Relaxed surfaces of Cu2HgGeTeS3 (Cm)

Miller indices refer to the conventional cell with roughly a = 8.1 Å, b = 8.1 Å, c = 6.7 Å, beta = 125.6°. A slab's termination, or an adsorbate's site, needn't be the most stable one. Unless it was free, the lattice is the bulk crystal's, which may come from another functional.

A (001) slab (6 Cu, 3 Ge, 3 Hg, 9 S and 3 Te atoms), relaxed in r2SCAN+rVV10 with the first 12 atoms held:
24
Lattice="5.651 0 0 -0.034 5.6509 0 0 0 30.4845" pbc="T T F"
Cu 1.456 1.672 12.538
Cu 3.954 4.185 12.538
S 2.882 0.227 13.639
S 5.407 2.768 13.639
Ge 4.198 1.444 15.035
Hg 1.226 4.399 15.074
S 5.411 0.239 16.515
Te 2.799 2.835 16.672
Cu 1.054 1.45 17.946
Cu 4.174 4.588 17.946
S 2.508 0.033 19.047
S 5.599 3.143 19.047
Cu 1.546 1.341 8.137
S 0.181 2.976 8.207
S 2.78 5.293 8.197
Hg 4.148 1.484 9.577
Ge 1.443 4.18 9.639
S 2.671 2.967 11.118
Te 0.032 5.584 11.268
Ge 1.32 4.311 20.428
Hg 4.173 1.479 20.505
S 2.741 3.257 21.793
Cu 1.416 1.656 22.164
Te 5.5 5.47 22.263
